Relaxed surfaces of Sr2Ge2Bi (P4/mbm)

Miller indices refer to the conventional cell with roughly a = 8.0 Å, c = 4.7 Å. A slab's termination, or an adsorbate's site, needn't be the most stable one. Unless it was free, the lattice is the bulk crystal's, which may come from another functional.

A (110) slab with N added as an adsorbate (8 Bi, 16 Ge, 1 N and 16 Sr atoms), relaxed in RPBE with the first 26 atoms held:
41
Lattice="9.4782 0 0 0 11.3364 0 0 0 26.7364" pbc="T T F"
Bi 0 0.155 6.887
Bi 4.739 5.514 6.887
Sr 2.37 2.834 7.39
Sr 7.109 2.834 7.39
Ge 4.739 8.213 7.924
Ge 0 8.791 7.924
Ge 4.739 1.579 9.198
Ge 0 4.089 9.198
Sr 2.227 6.476 9.228
Sr 7.252 6.476 9.228
Sr 2.512 10.529 9.228
Sr 6.966 10.529 9.228
Ge 0 1.537 9.419
Ge 4.739 4.131 9.419
Ge 4.739 8.306 10.453
Ge 0 8.699 10.453
Sr 2.37 2.834 11.356
Sr 7.109 2.834 11.356
Bi 4.739 0.193 12.144
Bi 0 5.475 12.144
Bi 4.739 5.862 12.093
Bi 0 11.143 12.093
Sr 2.37 8.502 12.88
Sr 7.109 8.502 12.88
Ge 4.739 2.638 13.784
Ge 0 3.03 13.784
Ge 0.043 7.195 14.834
Ge 4.73 9.765 14.816
Sr 2.534 4.885 14.924
Sr 7.026 4.91 14.889
Sr 2.162 0.698 14.966
Ge 4.731 7.226 15.026
Ge 9.462 9.716 15.066
Sr 7.213 0.783 15.16
N 5.91 2.827 15.395
Ge 0.089 3.119 16.274
Ge 4.41 2.467 16.481
Sr 7.084 8.449 16.863
Sr 2.38 8.452 16.866
Bi 0.003 5.76 17.341
Bi 4.679 10.984 17.433

A (110) slab with N added as an adsorbate (8 Bi, 16 Ge, 1 N and 16 Sr atoms), relaxed in RPBE with the first 26 atoms held:
41
Lattice="9.4782 0 0 0 11.3364 0 0 0 26.7364" pbc="T T F"
Bi 0 0.155 6.887
Bi 4.739 5.514 6.887
Sr 2.37 2.834 7.39
Sr 7.109 2.834 7.39
Ge 4.739 8.213 7.924
Ge 0 8.791 7.924
Ge 4.739 1.579 9.198
Ge 0 4.089 9.198
Sr 2.227 6.476 9.228
Sr 7.252 6.476 9.228
Sr 2.512 10.529 9.228
Sr 6.966 10.529 9.228
Ge 0 1.537 9.419
Ge 4.739 4.131 9.419
Ge 4.739 8.306 10.453
Ge 0 8.699 10.453
Sr 2.37 2.834 11.356
Sr 7.109 2.834 11.356
Bi 4.739 0.193 12.144
Bi 0 5.475 12.144
Bi 4.739 5.862 12.093
Bi 0 11.143 12.093
Sr 2.37 8.502 12.88
Sr 7.109 8.502 12.88
Ge 4.739 2.638 13.784
Ge 0 3.03 13.784
Ge 9.475 9.64 14.696
Ge 9.474 7.1 14.792
Ge 4.766 9.865 14.848
Sr 2.566 4.917 15.068
Sr 6.916 4.914 15.075
Ge 4.734 7.343 15.148
Sr 2.025 0.817 15.257
Sr 7.464 0.82 15.305
Ge 4.743 2.578 16.287
Ge 0.007 3.253 16.32
N 9.464 10.41 16.405
Sr 2.077 8.813 16.891
Sr 7.396 8.814 16.899
Bi 0.001 5.884 17.383
Bi 4.726 11.257 17.367

A (110) slab (8 Bi, 16 Ge and 16 Sr atoms), relaxed in RPBE with the first 26 atoms held:
40
Lattice="9.4782 0 0 0 11.3364 0 0 0 26.7364" pbc="T T F"
Bi 0 0.155 6.887
Bi 4.739 5.514 6.887
Sr 2.37 2.834 7.39
Sr 7.109 2.834 7.39
Ge 4.739 8.213 7.924
Ge 0 8.791 7.924
Ge 4.739 1.579 9.198
Ge 0 4.089 9.198
Sr 2.227 6.476 9.228
Sr 7.252 6.476 9.228
Sr 2.512 10.529 9.228
Sr 6.966 10.529 9.228
Ge 0 1.537 9.419
Ge 4.739 4.131 9.419
Ge 4.739 8.306 10.453
Ge 0 8.699 10.453
Sr 2.37 2.834 11.356
Sr 7.109 2.834 11.356
Bi 4.739 0.193 12.144
Bi 0 5.475 12.144
Bi 4.739 5.862 12.093
Bi 0 11.143 12.093
Sr 2.37 8.502 12.88
Sr 7.109 8.502 12.88
Ge 4.739 2.638 13.784
Ge 0 3.03 13.784
Ge 9.476 7.211 14.812
Ge 4.735 9.797 14.814
Sr 2.225 0.815 15.011
Sr 7.252 0.815 15.014
Sr 2.512 4.856 15.009
Sr 6.965 4.855 15.006
Ge 4.74 7.247 15.038
Ge 0.002 9.76 15.035
Ge 4.742 2.554 16.316
Ge 0.005 3.114 16.319
Sr 2.367 8.498 16.847
Sr 7.11 8.507 16.846
Bi 9.47 5.823 17.339
Bi 4.734 11.182 17.344
